Relaxed structures: amorphous SiO2/HfO2 with an oxide layer of 75% Be and 25% Zr

Each slab has the added oxide between SiO2 below and HfO2 above. Learned potentials melted, quenched and relaxed it. DFT then relaxed only its middle, for up to 12 steps.

A slab (Be6Hf24O106Si24Zr2), relaxed in r2SCAN:
162
Lattice="10.5 0 0 0 10.5 0 0 0 28" pbc="T T F"
O 7.792 6.409 5.401
O 9.318 0.576 5.514
O 5.131 6.697 5.508
O 0.735 9.336 5.538
O 4.4 3.028 5.591
O 6.5 4.325 5.553
O 9.634 3.344 5.684
O 7.236 1.981 5.839
O 1.735 3.892 5.776
O 2.828 7.731 5.797
O 10.344 5.91 5.891
Si 6.416 5.857 5.975
Si 8.843 1.992 6.174
Si 5.953 2.95 6.155
O 9.013 8.357 6.154
Si 0.259 4.372 6.295
Si 9.833 9.723 6.25
Si 9.035 6.769 6.356
Si 2.049 9.017 6.395
Si 3.193 3.701 6.504
O 2.794 10.474 6.503
Si 3.943 6.858 6.611
O 3.531 5.275 6.985
O 3.059 2.506 7.626
O 6.294 5.914 7.604
O 9.304 1.963 7.743
O 5.747 2.725 7.744
O 4.352 7.884 7.847
Si 2.815 0.906 7.855
O 0.318 4.396 7.922
O 8.743 6.346 7.928
O 1.593 8.544 7.878
O 9.842 10.011 7.85
O 1.346 0.961 8.546
Si 10.226 0.905 8.577
O 3.918 0.04 8.741
Si 7.461 5.685 8.706
O 7.516 4.09 9.023
Si 4.318 8.974 9.048
Si 6.288 3.077 9.187
O 1.53 6.287 9.236
Si 0.85 4.829 9.375
Si 1.692 7.891 9.411
O 5.827 8.958 9.611
O 1.954 3.697 9.788
O 6.89 1.838 10.009
O 7.174 6.634 9.999
O 3.156 8.351 9.996
O 9.694 0.784 10.105
O 5.158 3.794 10.087
Si 6.922 8.163 10.494
O 8.333 8.989 10.491
O 10.201 4.764 10.562
O 0.695 8.294 10.628
Si 8.948 10.322 11.168
Si 2.125 3.398 11.369
Si 7.317 2.041 11.57
O 3.555 2.565 11.672
Si 4.932 3.616 11.68
O 8.524 3.09 11.773
O 0.732 2.745 11.895
Si 9.967 3.828 11.918
O 7.781 0.579 12.019
O 2.381 4.797 12.034
O 6.366 8.199 12.013
O 4.748 10.435 12.155
O 5.955 2.501 12.342
O 5.085 4.955 12.445
O 9.94 10.025 12.424
Be 4.073 1.219 12.577
Hf 0.429 8.239 12.614
Si 5.221 9.074 12.84
O 3.96 8.119 13.147
Be 2.529 5.699 13.154
O 10.009 4.605 13.321
O 1.4 6.691 13.52
O 9.379 7.312 13.459
Be 5.125 5.798 13.693
Be 9.79 0.046 13.942
O 3.525 1.491 13.996
O 1.425 9.34 14.037
O 6.105 9.248 14.232
O 3.577 5.84 14.273
O 6.308 6.443 14.361
O 0.057 1.235 14.513
Hf 7.67 7.766 14.561
Zr 2.827 7.944 14.811
Hf 10.407 5.79 14.889
O 9.007 9.604 14.866
Si 4.385 2.029 15.263
Be 10.332 2.384 15.521
O 4.547 3.611 15.456
Zr 1.742 0.481 15.58
O 5.783 1.263 15.592
O 3.629 9.615 15.626
O 1.375 4.557 15.723
O 8.773 6.59 15.922
O 9.23 3.364 15.983
O 1.105 7.19 16.043
Hf 3.343 5.058 16.146
Hf 5.601 9.868 16.178
O 3.926 7.072 16.38
O 3.396 1.548 16.507
O 7.302 8.62 16.523
O 0.944 2.173 16.587
Hf 9.184 9.679 16.846
O 0.685 9.899 16.797
O 8.286 0.826 17.242
Hf 8.232 2.789 17.548
O 7.382 4.754 17.723
O 4.71 5.03 17.784
Hf 0.956 3.738 17.866
Hf 8.164 6.607 17.932
Be 5.975 4.274 17.976
O 2.22 5.445 17.958
O 10.074 5.577 18.05
O 5.028 10.353 18.009
Hf 0.975 7.085 18.062
Hf 4.35 1.646 18.315
Hf 4.409 6.926 18.32
O 6.04 2.775 18.439
O 9.571 8.144 18.385
O 6.273 7.485 18.613
O 2.658 2.82 18.7
O 9.761 2.966 18.717
O 2.699 7.997 18.733
O 0.929 1.479 20.364
O 4.426 1.48 20.364
O 7.927 1.481 20.366
O 0.929 6.731 20.356
O 4.43 6.732 20.356
O 7.931 6.732 20.358
O 0.929 4.006 20.554
O 4.426 4.006 20.551
O 7.928 4.008 20.554
O 0.929 9.258 20.554
O 4.434 9.259 20.553
O 7.932 9.261 20.55
Hf 2.677 2.889 20.846
Hf 6.177 2.892 20.844
Hf 9.677 2.891 20.845
Hf 2.681 8.143 20.837
Hf 6.182 8.143 20.837
Hf 9.679 8.143 20.84
Hf 0.93 0.226 21.948
Hf 4.432 0.227 21.947
Hf 7.931 0.227 21.948
Hf 0.93 5.479 21.942
Hf 4.428 5.479 21.94
Hf 7.929 5.48 21.942
O 2.677 1.52 22.322
O 6.174 1.524 22.32
O 9.681 1.522 22.32
O 2.678 6.772 22.309
O 6.179 6.775 22.311
O 9.682 6.773 22.314
O 2.679 4.33 22.371
O 6.177 4.334 22.366
O 9.678 4.332 22.369
O 2.682 9.577 22.367
O 6.184 9.58 22.369
O 9.677 9.578 22.372

A slab (Be6Hf24O106Si24Zr2), relaxed in r2SCAN:
162
Lattice="10.5 0 0 0 10.5 0 0 0 28" pbc="T T F"
O 3.676 7.601 5.264
O 3.082 10.198 5.398
O 5.307 5.463 5.479
O 2.122 2.226 5.561
O 2.661 4.949 5.555
O 0.123 4.007 5.756
O 5.762 9.239 5.771
Si 3.829 6.07 5.861
Si 4.127 9.036 5.943
O 0.396 0.261 5.989
O 7.866 4.524 6.013
O 7.292 7.121 6.005
Si 1.979 0.696 6.137
O 8.884 2.026 6.114
Si 1.704 3.715 6.117
O 8.358 9.813 6.068
Si 9.169 3.607 6.438
Si 6.698 5.622 6.36
Si 7.172 8.71 6.437
Si 9.377 0.523 6.566
O 3.804 6.419 7.444
O 4.008 9.13 7.56
O 2.336 0.606 7.731
O 1.901 3.538 7.72
O 6.119 5.39 7.912
O 9.402 3.874 8.023
O 7.287 8.563 8.071
O 9.405 0.626 8.193
O 8.967 6.445 8.307
Si 4.685 5.792 8.635
Si 3.455 10.267 8.555
Si 9.754 5.168 8.928
O 0.86 5.498 8.98
Si 8.414 7.812 8.982
O 4.608 0.813 9.078
Si 2.065 4.346 9.096
O 3.644 4.739 9.297
O 9.627 8.855 9.318
O 2.567 9.399 9.601
Si 9.677 10.451 9.607
O 5.032 6.975 9.651
O 0.557 0.44 10.283
O 1.804 3.312 10.321
O 9.359 4.973 10.488
O 7.83 7.54 10.509
Si 4.619 0.443 10.715
O 8.533 0.454 10.688
Si 1.872 10.182 10.831
O 4.929 9.352 10.854
Si 4.564 7.726 11.005
O 3.095 0.666 11.274
O 5.58 1.437 11.539
O 3.124 7.285 11.456
Si 1.896 3.418 11.934
Si 10.037 5.414 11.926
O 0.251 6.847 11.921
Si 7.239 7.767 11.99
O 1.394 9.16 11.983
O 5.719 7.28 12.078
Be 1.72 7.426 12.066
Si 8.231 0.248 12.241
O 3.322 4.09 12.355
O 0.689 4.36 12.387
O 7.234 9.466 12.405
O 1.731 2.097 12.835
O 8.898 5.047 13.049
Si 5.782 1.7 13.147
O 9.527 0.002 13.21
O 7.491 1.433 13.181
O 7.962 7.478 13.405
O 5.473 3.255 13.573
Si 4.09 4.161 13.768
O 2.035 7.396 13.824
Zr 0.831 9.331 13.931
O 5.031 0.605 14.008
Be 7.594 8.831 13.954
O 4.241 5.731 14.21
O 2.512 10.376 14.347
Be 4.065 9.949 14.364
O 4.348 8.443 14.645
Si 3.471 7.11 14.671
Hf 1.759 1.781 14.787
O 10.347 2.579 14.801
Zr 9.427 4.458 14.843
Hf 8.89 1.104 15.042
O 3.243 3.403 14.961
O 0.428 5.492 15.181
Be 1.155 6.807 15.173
O 7.631 9.731 15.151
O 0.275 0.209 15.429
O 0.257 8.124 15.44
O 7.964 2.84 15.671
O 2.611 6.777 16.08
O 2.356 1.901 16.712
O 8.563 5.221 16.714
O 5.413 2.444 16.932
O 8.834 0.383 16.963
O 5.262 4.98 16.968
Hf 6.967 3.859 17.136
Hf 7.072 9.346 17.091
Hf 3.631 3.571 17.162
Hf 0.076 9.222 17.158
O 5.14 10.055 17.194
O 1.823 4.508 17.413
O 6.417 7.551 17.376
O 2.072 9.704 17.4
O 8.779 8.328 17.739
Be 3.653 9.288 17.858
O 0.461 7.422 18.115
Be 0.632 3.941 18.177
Hf 2.166 6.421 18.155
Hf 8.997 6.38 18.342
O 3.752 7.729 18.319
O 0.214 2.473 18.357
Hf 1.975 1.005 18.462
Hf 5.338 1.146 18.478
Hf 5.336 6.384 18.478
Hf 9.003 1.445 18.641
O 7.368 2.582 18.598
O 3.619 2.369 18.784
O 7.175 5.324 18.91
O 0.096 10.455 18.939
O 7.141 10.462 18.911
O 10.453 5.066 18.976
O 3.688 5.153 18.953
O 3.682 10.386 19.061
O 1.901 1.103 20.617
O 5.401 1.106 20.612
O 8.892 1.105 20.614
O 1.903 6.355 20.622
O 5.405 6.357 20.624
O 8.894 6.356 20.625
O 1.905 3.826 20.811
O 5.402 3.829 20.816
O 8.9 3.829 20.814
O 1.904 9.076 20.813
O 5.407 9.075 20.816
O 8.903 9.075 20.813
Hf 0.153 4.942 21.102
Hf 3.654 4.942 21.104
Hf 7.151 4.946 21.107
Hf 0.153 10.191 21.099
Hf 3.656 10.19 21.097
Hf 7.153 10.191 21.097
Hf 1.903 2.353 22.2
Hf 5.402 2.351 22.2
Hf 8.899 2.355 22.199
Hf 1.904 7.605 22.205
Hf 5.405 7.604 22.21
Hf 8.902 7.606 22.209
O 0.146 1.058 22.57
O 3.655 1.056 22.57
O 7.148 1.058 22.572
O 0.154 3.499 22.623
O 3.651 3.498 22.63
O 7.151 3.501 22.63
O 0.154 6.308 22.577
O 3.654 6.308 22.579
O 7.15 6.309 22.587
O 0.154 8.751 22.628
O 3.654 8.75 22.628
O 7.156 8.753 22.632

A slab (Be6Hf24O106Si24Zr2), relaxed in r2SCAN:
162
Lattice="10.5 0 0 0 10.5 0 0 0 28" pbc="T T F"
O 2.317 4.683 5.232
O 4.77 3.497 5.425
O 10.159 4.002 5.394
O 4.715 6.122 5.502
O 7.372 3.883 5.784
Si 3.841 4.795 5.824
O 1.594 2.268 6.006
Si 1.159 3.825 6.02
O 6.919 7.622 6.036
O 6.469 1.469 6.258
Si 6.066 3.047 6.308
Si 8.874 3.632 6.346
O 2.811 0.039 6.378
O 8.157 9.908 6.379
Si 5.41 7.195 6.512
O 8.982 2.022 6.639
O 4.389 8.449 6.58
O 9.612 7.793 6.793
Si 7.846 0.887 6.935
Si 8.081 8.376 6.92
Si 2.26 1.358 7.154
Si 3.17 9.232 7.271
O 3.602 4.779 7.423
O 1.856 8.238 7.438
O 1.033 4.197 7.607
O 8.996 4.578 7.668
O 5.712 3.369 7.88
Si 0.318 7.854 7.913
O 3.384 2.216 7.967
O 5.585 6.609 8.027
O 1.217 0.791 8.257
Si 4.162 3.597 8.366
O 7.768 0.681 8.52
Si 10.361 4.846 8.521
O 7.567 8.204 8.479
O 3.718 9.927 8.648
O 0.245 6.421 8.687
O 10.392 9.069 8.89
Si 6.314 7.359 9.235
Be 8.988 8.879 9.394
Si 0.821 1.199 9.855
O 9.724 1.409 9.919
O 4.306 4.019 9.892
O 5.435 8.456 9.935
O 10.186 4.34 10.01
Si 8.303 0.7 10.06
Si 4.349 9.638 10.095
O 1.515 2.621 10.202
O 6.817 6.344 10.339
O 8.384 9.614 10.549
O 5.106 0.442 10.633
Si 0.962 3.95 10.945
O 2.15 5.084 10.856
O 3.273 9.093 11.141
O 1.152 0.391 11.246
O 7.411 1.409 11.18
Si 3.624 4.468 11.297
Si 6.064 0.787 11.915
O 4.598 5.737 11.876
Si 6.278 6.013 11.861
O 9.566 7.194 12.204
O 3.348 3.268 12.272
O 7.045 4.675 12.295
O 0.352 4.021 12.442
O 5.524 2.064 12.739
Zr 8.476 8.761 12.664
Si 3.176 9.443 12.73
O 6.454 9.898 12.713
Si 0.754 0.105 12.831
O 6.556 7.346 12.766
O 9.688 10.309 12.877
O 3.603 0.441 13.038
Be 3.882 2 13.01
Zr 0.188 5.831 13.195
O 1.622 9.265 13.208
O 2.082 6.329 13.53
O 4.149 8.319 13.465
Be 5.75 8.616 13.458
Hf 6.482 3.576 13.883
O 1.101 1.217 14.03
O 4.75 4.554 14.206
Hf 3.783 6.372 14.299
O 8.786 8.366 14.58
O 3.378 2.365 14.802
O 6.884 1.905 14.924
O 7.167 4.921 15.12
O 10.481 5.314 15.07
O 6.043 8.558 15.098
Si 2.021 1.638 15.282
Be 4.033 3.763 15.359
O 3.116 5.043 15.953
O 3.67 7.591 16.105
Hf 7.766 8.274 16.146
O 1.363 2.779 16.345
O 4.88 10.248 16.448
O 2.146 0.502 16.512
Hf 1.158 4.93 16.543
Si 5.022 8.521 16.471
O 5.09 3.355 16.562
Hf 6.463 1.47 16.732
O 8.497 6.484 16.74
O 7.78 10.263 16.721
O 5.972 7.066 16.916
Hf 6.803 5.106 17.011
O 7.663 3.184 17.052
O 1.048 6.762 17.431
Be 1.29 1.589 17.543
Be 1.157 8.245 17.724
O 10.225 8.751 17.65
O 10.293 1.413 18.015
O 10.334 4.635 18.042
O 4.671 8.586 18.062
Hf 3.619 10.441 18.075
Hf 3.867 6.675 18.159
O 4.937 1.512 18.317
Hf 9.096 3.103 18.338
Hf 3.96 3.358 18.273
Hf 9.537 6.678 18.332
Hf 9.021 10.247 18.298
O 5.101 5.11 18.393
O 2.576 4.928 18.646
O 2.413 1.723 18.688
O 8.033 8.431 18.701
O 2.283 8.706 18.667
O 7.77 1.412 18.762
O 7.955 5.077 18.78
O 3.721 3.278 20.349
O 3.717 6.786 20.347
O 3.723 10.277 20.345
O 8.972 3.275 20.352
O 8.969 6.774 20.351
O 8.975 10.27 20.353
O 1.196 3.279 20.541
O 6.449 3.277 20.546
O 1.193 6.779 20.541
O 6.444 6.777 20.543
O 1.198 10.277 20.54
O 6.449 10.276 20.546
Hf 2.314 1.528 20.83
Hf 7.564 1.526 20.839
Hf 2.31 5.03 20.832
Hf 7.561 5.029 20.837
Hf 2.313 8.528 20.829
Hf 7.562 8.526 20.836
Hf 4.977 3.276 21.933
Hf 10.229 3.275 21.934
Hf 4.974 6.778 21.931
Hf 10.226 6.777 21.933
Hf 4.976 10.275 21.931
Hf 10.231 10.274 21.932
O 3.685 1.529 22.302
O 8.938 1.528 22.308
O 3.681 5.032 22.302
O 8.935 5.029 22.307
O 3.684 8.533 22.303
O 8.935 8.526 22.309
O 0.878 1.525 22.354
O 6.125 1.526 22.359
O 0.875 5.027 22.356
O 6.122 5.027 22.359
O 0.877 8.527 22.356
O 6.125 8.524 22.359

A slab (Be6Hf24O106Si24Zr2), relaxed in r2SCAN:
162
Lattice="10.5 0 0 0 10.5 0 0 0 28" pbc="T T F"
O 1.498 8.148 5.217
O 4.139 8.991 5.346
O 9.318 9.075 5.319
O 3.448 6.298 5.637
O 6.758 9.815 5.586
Si 2.994 7.885 5.82
Si 0.307 8.926 6.008
O 0.81 10.486 6.111
Si 8.231 9.89 6.245
Si 5.265 9.789 6.272
O 5.073 0.924 6.447
O 8.931 0.849 6.636
O 4.364 3.748 6.677
O 0.397 2.699 6.889
Si 3.603 5.219 6.897
Si 0.012 1.104 6.999
Si 4.455 2.186 7.284
O 2.082 4.79 7.328
O 2.825 8.132 7.427
O 10.45 8.149 7.426
O 2.952 1.601 7.482
O 5.263 8.869 7.65
O 8.076 9.159 7.678
Si 1.056 3.74 7.998
O 4.382 6.175 8.005
O 8.307 6.559 8.097
Si 4.171 7.804 8.286
Si 9.045 8.014 8.256
O 0.596 0.721 8.498
O 5.297 2.321 8.683
Si 2.056 1.378 8.816
O 6.665 4.502 8.798
O 10.365 4.466 8.804
O 1.828 2.936 9.199
Si 7.625 5.703 9.339
Si 5.869 3.425 9.739
O 9.47 8.084 9.808
O 4.204 8.189 9.827
O 2.732 0.555 9.998
O 1.652 8 10.042
O 6.794 6.742 10.306
Si 10.146 4.59 10.433
O 8.56 4.956 10.439
O 6.856 2.58 10.679
O 4.755 4.269 10.685
Si 0.234 7.574 10.693
O 0.343 5.974 10.919
Si 3.017 8.021 10.897
O 0.095 3.377 11.359
O 3.278 6.526 11.515
Si 2.648 0.423 11.605
Be 10.432 1.904 11.799
O 9.003 1.369 11.884
Si 4.29 5.307 11.854
Si 6.741 7.067 11.893
O 2.995 9.324 11.889
Si 7.515 1.91 11.999
O 0.118 8.331 12.08
O 6.201 8.589 12.053
O 3.85 1.401 12.183
O 1.267 0.967 12.295
O 6.471 0.708 12.471
O 5.611 6.025 12.536
O 8.058 6.88 12.803
O 7.39 3.054 13.174
O 3.677 4.607 13.23
Si 6.492 9.741 13.152
Hf 9.505 8.064 13.646
O 8.006 9.639 13.708
Si 4.021 1.554 13.79
Be 2.472 3.84 13.858
Be 7.808 4.373 13.91
O 10.418 9.929 14.129
O 3.483 0.057 14.252
O 2.677 2.38 14.327
O 0.174 6.642 14.383
O 5.583 9.482 14.472
O 5.239 2.15 14.565
Be 6.681 2.606 14.565
O 9.231 4.372 14.604
O 4.104 7.48 14.593
O 6.555 4.701 14.746
Zr 1.397 0.492 14.758
O 1.451 4.368 14.831
Hf 4.859 5.635 14.903
Si 0.093 5.205 14.984
Si 3.989 9.077 14.981
Zr 8.874 0.062 15.348
O 10.306 1.725 15.302
O 2.223 8.992 15.334
O 7.788 1.938 15.508
O 9.108 8.47 15.648
Hf 9.225 3.125 16.434
O 3.794 4.644 16.445
O 2.713 1.078 16.579
O 10.401 5.08 16.636
O 5.453 6.523 16.662
O 4.281 9.306 16.69
O 7.364 9.938 16.848
O 0.332 10.262 16.798
Hf 2.453 3.08 16.872
Be 9.218 7.943 17.022
Hf 1.766 8.776 17.227
O 7.479 4.012 17.287
Hf 6.056 8.371 17.401
O 0.613 2.713 17.597
O 7.92 7.381 17.625
O 0.093 7.677 17.717
Be 6.223 3.318 17.895
O 5.874 1.83 18.008
O 8.919 1.82 18.012
O 2.539 7.098 18
Hf 4.01 0.685 18.205
Hf 4.1 5.838 18.248
Hf 7.423 0.578 18.446
Hf 0.215 0.866 18.45
Hf 7.365 5.693 18.45
Hf 0.574 5.848 18.412
O 3.389 2.481 18.456
O 2.225 4.718 18.763
O 2.186 10.078 18.795
O 5.637 4.457 18.855
O 5.643 7.122 18.938
O 5.686 9.858 18.882
O 9.255 5.03 18.965
O 9.225 10.033 18.984
O 0.464 0.617 20.548
O 3.949 0.609 20.542
O 7.469 0.611 20.547
O 0.466 5.866 20.542
O 3.966 5.862 20.546
O 7.447 5.865 20.547
O 0.46 3.343 20.745
O 3.959 3.333 20.729
O 7.454 3.338 20.735
O 0.464 8.589 20.735
O 3.963 8.585 20.737
O 7.466 8.589 20.745
Hf 2.212 4.456 21.026
Hf 5.704 4.458 21.03
Hf 9.207 4.454 21.028
Hf 2.213 9.706 21.028
Hf 5.712 9.7 21.026
Hf 9.216 9.707 21.034
Hf 0.461 1.87 22.131
Hf 3.957 1.869 22.123
Hf 7.457 1.872 22.126
Hf 0.464 7.122 22.125
Hf 3.962 7.118 22.13
Hf 7.461 7.118 22.131
O 2.208 0.578 22.503
O 5.707 0.578 22.49
O 9.214 0.58 22.505
O 2.214 5.829 22.497
O 5.707 5.826 22.508
O 9.21 5.829 22.494
O 2.214 3.02 22.554
O 5.704 3.018 22.554
O 9.203 3.019 22.553
O 2.212 8.271 22.555
O 5.711 8.268 22.557
O 9.217 8.268 22.557

A slab (Be6Hf24O106Si24Zr2), relaxed in r2SCAN:
162
Lattice="10.5 0 0 0 10.5 0 0 0 28" pbc="T T F"
O 9.98 6.447 5.147
O 8.835 9.25 5.168
O 1.002 4.284 5.493
O 8.344 1.584 5.575
Si 9.176 7.733 5.786
O 4.013 0.08 5.949
O 3.7 4.014 5.911
O 8.813 4.104 5.889
O 5.351 8.254 5.942
O 2.123 1.965 6.014
Si 10.143 5.045 5.988
O 7.734 7.048 5.978
Si 8.335 0.041 6.097
O 6.27 3.27 6.159
Si 2.203 3.553 6.319
Si 7.845 2.907 6.41
O 1.362 9.98 6.373
O 6.756 10.362 6.436
O 5.545 5.747 6.529
Si 2.582 0.539 6.601
Si 5.262 9.753 6.565
Si 5.084 4.227 6.727
Si 6.294 7.138 6.659
O 10.095 8.07 7.082
O 9.394 0.018 7.352
Si 0.196 9.522 7.438
O 10.331 5.324 7.59
O 1.98 3.914 7.907
O 7.871 2.614 8.025
O 2.798 0.661 8.201
O 6.611 7.559 8.206
O 4.989 9.603 8.152
O 4.756 4.007 8.297
Si 0.583 4.335 8.637
O 10.26 2.956 8.809
O 0.914 9.46 8.887
Si 5.734 8.554 9.107
Si 8.752 2.767 9.377
Si 2.002 0.032 9.468
Si 4.938 4.296 9.903
O 4.603 7.742 9.907
O 0.918 5.085 10.015
O 8.464 4.232 10.069
O 6.149 5.348 10.127
O 6.8 9.24 10.101
O 8.589 1.496 10.328
O 1.252 1.114 10.41
O 3.553 4.96 10.37
O 2.99 9.737 10.436
O 8.237 6.996 10.561
O 2.18 7.208 10.719
Si 7.647 5.454 10.752
Si 2.179 5.601 10.872
Si 3.397 8.248 10.851
O 5.21 3.035 10.952
Si 7.586 8.354 11.206
Be 8.952 0.456 11.325
Si 0.957 1.566 11.928
O 8.507 9.521 11.931
O 0.602 3.14 11.982
O 7.645 5.232 12.342
O 6.566 7.821 12.301
O 10.05 0.837 12.438
O 3.892 8.312 12.364
Si 5.493 2.519 12.489
O 2.026 5.232 12.452
O 4.929 1.067 12.869
O 2.172 1.285 12.926
O 7.029 2.648 12.966
Si 0.953 4.232 13.131
Si 5.216 7.871 13.178
O 10.128 5.125 13.432
O 4.49 3.539 13.543
O 4.974 6.302 13.521
Be 8.805 9.457 13.549
Be 9.283 1.285 13.739
Zr 8.13 4.137 13.866
Be 5.013 10.475 14.003
O 9.509 8.278 14.09
O 5.416 9.026 14.255
O 9.522 2.614 14.382
Si 4.997 4.936 14.363
Hf 3.026 2.042 14.55
O 1.481 3.519 14.508
O 8.558 0.184 14.558
Zr 10.185 6.671 14.802
O 6.463 4.572 14.887
O 4.359 0.673 15.234
Be 0.295 2.367 15.38
O 1.533 6.437 15.35
O 1.449 1.251 15.591
O 8.723 5.473 15.566
O 4.125 5.265 15.672
Hf 8.246 0.723 16.524
O 3.625 2.655 16.644
O 6.503 10.176 16.736
Be 1.669 0.296 16.779
O 9.865 2.083 16.765
O 6.818 2.156 16.849
O 6.664 7.449 16.906
O 3.335 7.694 16.987
Hf 4.91 0.968 17.145
O 10.142 7.035 17.098
Hf 4.905 6.336 17.155
Hf 1.757 6.284 17.252
Hf 8.162 6.086 17.368
O 0.712 9.8 17.42
O 3.042 0.123 17.513
O 1.141 4.387 17.716
O 6.348 5.059 17.823
O 8.583 9.853 18.029
O 3.442 5.326 18.198
Hf 10.228 3.082 18.434
Hf 3.031 3.388 18.365
O 8.72 4.478 18.388
Hf 10.167 8.603 18.448
Hf 6.713 8.893 18.365
Hf 6.901 3.283 18.51
Hf 3.35 8.928 18.546
O 5.074 10.068 18.75
O 4.971 2.415 18.879
O 1.533 7.598 18.946
O 8.463 2.038 19.02
O 1.489 2.172 18.999
O 5.007 7.548 18.961
O 8.361 7.453 18.971
O 3.225 3.407 20.616
O 6.729 3.412 20.618
O 10.226 3.408 20.613
O 3.24 8.661 20.623
O 6.735 8.662 20.628
O 10.231 8.658 20.625
O 3.231 0.885 20.813
O 6.731 0.888 20.82
O 10.231 0.884 20.807
O 3.231 6.138 20.811
O 6.731 6.138 20.818
O 10.231 6.137 20.811
Hf 1.48 2.002 21.097
Hf 4.98 2.003 21.104
Hf 8.482 2.003 21.101
Hf 1.482 7.253 21.106
Hf 4.982 7.255 21.11
Hf 8.482 7.257 21.111
Hf 3.227 4.667 22.197
Hf 6.729 4.668 22.202
Hf 10.229 4.667 22.195
Hf 3.232 9.919 22.205
Hf 6.732 9.92 22.209
Hf 10.233 9.921 22.203
O 1.479 0.571 22.628
O 4.979 0.57 22.633
O 8.486 0.571 22.63
O 1.478 3.378 22.566
O 4.978 3.377 22.571
O 8.48 3.379 22.57
O 1.48 5.817 22.626
O 4.977 5.817 22.633
O 8.482 5.818 22.631
O 1.484 8.629 22.575
O 4.983 8.631 22.579
O 8.483 8.63 22.583

A slab (Be6Hf24O106Si24Zr2), relaxed in r2SCAN:
162
Lattice="10.5 0 0 0 10.5 0 0 0 28" pbc="T T F"
O 6.786 10.088 5.37
O 1.712 0.873 5.499
O 9.535 0.22 5.575
O 4.285 0.281 5.563
O 4.627 8.132 5.629
O 7.779 2.079 5.929
O 3.583 2.873 5.922
O 4.343 5.45 5.877
O 2.183 6.984 5.945
Si 5.308 9.598 5.981
Si 8.001 0.454 6.108
Si 3.167 1.306 6.131
Si 0.483 0.132 6.31
Si 3.774 6.914 6.341
O 9.868 6.897 6.254
O 8.024 4.979 6.521
O 0.832 9.074 6.583
Si 4.42 4.039 6.705
Si 0.841 7.464 6.733
Si 7.532 3.424 6.853
O 5.934 3.531 6.912
Si 8.569 6.41 7.144
O 7.524 7.674 7.386
O 5.565 9.463 7.578
O 7.997 10.326 7.637
O 3.092 1.121 7.736
O 0.487 0.898 7.757
O 3.866 6.94 7.986
Si 7.041 9.083 8.139
O 8.294 2.97 8.205
O 3.903 4.361 8.219
O 1.005 6.893 8.257
Si 1.804 0.98 8.702
O 9.058 6.115 8.654
Si 3.947 5.738 9.092
Si 10.372 6.673 9.415
O 2.226 10.198 9.586
O 1.462 2.153 9.75
O 6.748 8.634 9.664
O 6.276 2.44 9.785
Si 7.898 2.703 9.782
O 5.393 6.191 9.825
O 4.044 8.306 10.066
O 10.184 8.041 10.238
O 2.88 5.626 10.265
Si 5.533 7.751 10.307
O 8.65 1.42 10.36
O 0.309 5.555 10.485
O 3.79 2.578 10.652
Si 3.104 9.449 10.714
O 8.115 3.924 10.905
Si 2.253 2.41 11.128
Si 5.316 2.656 11.059
Si 1.673 5.298 11.275
O 10.201 10.229 11.51
O 4.215 10.288 11.521
Si 0.271 8.743 11.607
O 1.944 8.74 11.605
Si 8.868 0.591 11.771
O 1.685 3.774 11.753
O 5.66 4.099 11.758
O 5.842 7.961 11.924
O 7.545 10.196 12.086
Si 7.218 4.356 12.19
O 5.739 1.717 12.306
O 2.103 1.439 12.389
O 7.241 5.889 12.678
O 1.874 6.06 12.674
Zr 5.697 10.212 12.853
O 9.162 1.594 12.987
O 0.016 7.949 12.96
Si 6.213 7.009 13.224
Be 1.345 7.391 13.391
O 7.4 3.471 13.587
Be 8.049 2.008 13.839
O 3.833 3.679 13.784
O 4.717 6.547 13.768
Be 3.809 7.871 14.142
O 4.38 9.233 14.139
Zr 2.306 2.18 14.219
Hf 5.49 2.694 14.256
O 4.239 1.181 14.438
Hf 2.987 5.425 14.424
O 6.803 7.955 14.356
O 2.41 7.443 14.543
O 6.959 1.106 14.612
O 1.564 4.08 14.904
O 1.96 0.416 15.012
Be 3.556 10.287 15.013
Be 6.439 7.828 15.822
O 5.666 3.183 16.137
O 3.455 5.447 16.372
O 8.886 9.959 16.425
O 8.68 5.56 16.486
Hf 7.327 0.578 16.629
O 3.058 2.447 16.634
O 3.586 9.864 16.565
O 0.612 2.316 16.691
O 8.194 2.511 16.717
O 6.177 6.499 16.761
O 6.349 9.071 16.834
Hf 1.711 4.111 16.991
Hf 7.167 4.392 16.96
O 0.972 6.211 16.968
O 1.033 9.096 17.017
Hf 1.822 0.588 17.054
Si 1.395 7.642 17.649
O 5.657 0.924 17.915
Be 6.698 7.733 17.894
Hf 4.447 2.599 18.083
Hf 4.448 6.028 18.117
Hf 9.653 2.36 18.151
Hf 9.622 5.911 18.162
Hf 9.642 9.465 18.179
Hf 4.658 9.65 18.168
O 5.571 4.337 18.328
O 0.207 4.165 18.357
O 2.837 7.577 18.407
O 0.298 0.623 18.469
O 8.139 7.714 18.526
O 8.249 0.654 18.6
O 3.015 4.227 18.61
O 3.137 0.756 18.654
O 8.209 4.273 18.666
O 0.169 7.669 18.742
O 5.368 7.769 18.719
O 4.117 2.478 20.275
O 9.368 2.474 20.271
O 4.118 5.976 20.274
O 9.367 5.973 20.272
O 4.117 9.475 20.274
O 9.367 9.472 20.272
O 1.589 2.474 20.47
O 6.84 2.473 20.469
O 1.59 5.976 20.469
O 6.838 5.973 20.467
O 1.589 9.476 20.47
O 6.838 9.474 20.467
Hf 2.702 0.725 20.758
Hf 7.952 0.723 20.754
Hf 2.702 4.227 20.758
Hf 7.953 4.223 20.754
Hf 2.703 7.726 20.757
Hf 7.952 7.724 20.754
Hf 0.115 2.473 21.858
Hf 5.367 2.474 21.859
Hf 0.114 5.973 21.857
Hf 5.366 5.973 21.858
Hf 0.116 9.473 21.858
Hf 5.366 9.473 21.859
O 4.068 0.727 22.232
O 9.318 0.726 22.229
O 4.068 4.23 22.234
O 9.318 4.225 22.23
O 4.069 7.726 22.233
O 9.318 7.724 22.229
O 1.26 0.723 22.282
O 6.511 0.723 22.28
O 1.259 4.224 22.28
O 6.511 4.223 22.28
O 1.26 7.724 22.282
O 6.511 7.723 22.278
